Relaxed crystal structures

TlSbO3 (P-31c), relaxed in r2SCAN+rVV10:
{"group": "P-31c", "cell": {"a": 5.322, "c": 14.047}, "sites": [["Tl", "4f", "2/3", "1/3", 0.0628], ["Sb", "2a", 0, 0, 0.25], ["Sb", "2c", "1/3", "2/3", 0.25], ["O", "12i", 0.2856, 0.3333, 0.1711]]}

Tl2MnTeO6 (P-31c), relaxed in r2SCAN+rVV10:
{"group": "P-31c", "cell": {"a": 5.093, "c": 14.415}, "sites": [["Tl", "4f", "2/3", "1/3", 0.067], ["Te", "2a", 0, 0, 0.25], ["Mn", "2c", "1/3", "2/3", 0.25], ["O", "12i", 0.2888, 0.338, 0.1758]]}

Tl2GeTeO6 (P-31c), no spin, relaxed in r2SCAN+rVV10:
{"group": "P-31c", "cell": {"a": 5.098, "c": 14.524}, "sites": [["Tl", "4f", "2/3", "1/3", 0.067], ["Te", "2a", 0, 0, 0.25], ["Ge", "2c", "1/3", "2/3", 0.25], ["O", "12i", 0.2874, 0.3377, 0.1761]]}

Tl2SiTeO6 (P-31c), relaxed in r2SCAN+rVV10:
{"group": "P-31c", "cell": {"a": 4.962, "c": 14.882}, "sites": [["Tl", "4f", "2/3", "1/3", 0.0709], ["Te", "2a", 0, 0, 0.25], ["Si", "2c", "1/3", "2/3", 0.25], ["O", "12i", 0.2943, 0.3524, 0.1804]]}

TlBO2 (P21), relaxed in r2SCAN+rVV10:
{"group": "P2_1", "cell": {"a": 6.03, "b": 4.335, "c": 5.418, "beta": 113.48}, "sites": [["Tl", "2a", 0.1721, 0.934, 0.3262], ["B", "2a", 0.402, 0.3576, 0.0314], ["O", "2a", 0.2173, 0.4525, 0.0879], ["O", "2a", 0.4454, 0.0394, 0.0425]]}

CaB2O4 (Pbcn), no spin, relaxed in r2SCAN+rVV10:
{"group": "Pbcn", "cell": {"a": 11.607, "b": 4.273, "c": 6.102}, "sites": [["Ca", "4c", 0, 0.2713, 0.25], ["B", "8d", 0.1924, 0.8302, 0.1271], ["O", "8d", 0.0863, 0.7285, 0.093], ["O", "8d", 0.2076, 0.1542, 0.1492]]}

Tl2Ti(BO3)2 (R-3), relaxed in r2SCAN+rVV10:
{"group": "R-3", "cell": {"a": 4.969, "c": 21.575}, "sites": [["Tl", "6c", 0, 0, 0.2146], ["Ti", "3a", 0, 0, 0], ["B", "6c", 0, 0, 0.384], ["O", "18f", 0.2543, 0.3596, 0.0526]]}

Rb2Ti(BO3)2 (R-3m), no spin, relaxed in r2SCAN+rVV10:
{"group": "R-3m", "cell": {"a": 5.166, "c": 17.996}, "sites": [["Rb", "6c", 0, 0, 0.2082], ["Ti", "3a", 0, 0, 0], ["B", "6c", 0, 0, 0.3942], ["O", "18h", 0.154, 0.846, 0.6036]]}

Tl2Zr(BO3)2 (R-3m), relaxed in r2SCAN+rVV10:
{"group": "R-3m", "cell": {"a": 5.31, "c": 18.853}, "sites": [["Tl", "6c", 0, 0, 0.211], ["Zr", "3a", 0, 0, 0], ["B", "6c", 0, 0, 0.3973], ["O", "18h", 0.1494, 0.8506, 0.6019]]}

Tl2Zr(BO3)2 (R-3), no spin, relaxed in r2SCAN+rVV10:
{"group": "R-3", "cell": {"a": 5.084, "c": 28.189}, "sites": [["Tl", "6c", 0, 0, 0.4279], ["Zr", "3a", 0, 0, 0], ["B", "6c", 0, 0, 0.2905], ["O", "18f", 0.7286, 0.629, 0.0436]]}

Tl2Ti(BO3)2 (R-3), no spin, relaxed in r2SCAN+rVV10:
{"group": "R-3", "cell": {"a": 4.969, "c": 21.575}, "sites": [["Tl", "6c", 0, 0, 0.2146], ["Ti", "3a", 0, 0, 0], ["B", "6c", 0, 0, 0.384], ["O", "18f", 0.2543, 0.3596, 0.0526]]}

Tl2Ge(BO3)2 (R-3), relaxed in r2SCAN+rVV10:
{"group": "R-3", "cell": {"a": 4.766, "c": 23.352}, "sites": [["Tl", "6c", 0, 0, 0.2178], ["Ge", "3a", 0, 0, 0], ["B", "6c", 0, 0, 0.377], ["O", "18f", 0.2755, 0.354, 0.0469]]}

Tl2O (R-3m), relaxed in r2SCAN+rVV10:
{"group": "R-3m", "cell": {"a": 3.504, "c": 38.418}, "sites": [["Tl", "6c", 0, 0, 0.3726], ["Tl", "6c", 0, 0, 0.206], ["O", "3a", 0, 0, 0], ["O", "3b", 0, 0, 0.5]]}

Tl2Zr(BO3)2 (P-3), relaxed in r2SCAN+rVV10:
{"group": "P-3", "cell": {"a": 5.12, "c": 7.429}, "sites": [["Tl", "2d", "2/3", "1/3", 0.3528], ["Zr", "1a", 0, 0, 0], ["B", "2d", "1/3", "2/3", 0.162], ["O", "6g", 0.2649, 0.3708, 0.1647]]}

Tl2Zr(BO3)2 (P63), relaxed in r2SCAN+rVV10:
{"group": "P6_3", "cell": {"a": 5.155, "c": 14.392}, "sites": [["Tl", "2b", "1/3", "2/3", 0.678], ["Tl", "2a", 0, 0, 0.82], ["Zr", "2b", "1/3", "2/3", -0.0025], ["B", "2a", 0, 0, 0.0803], ["B", "2b", "1/3", "2/3", 0.4134], ["O", "6c", 0.0756, 0.296, 0.0817], ["O", "6c", 0.589, 0.0367, 0.9119]]}
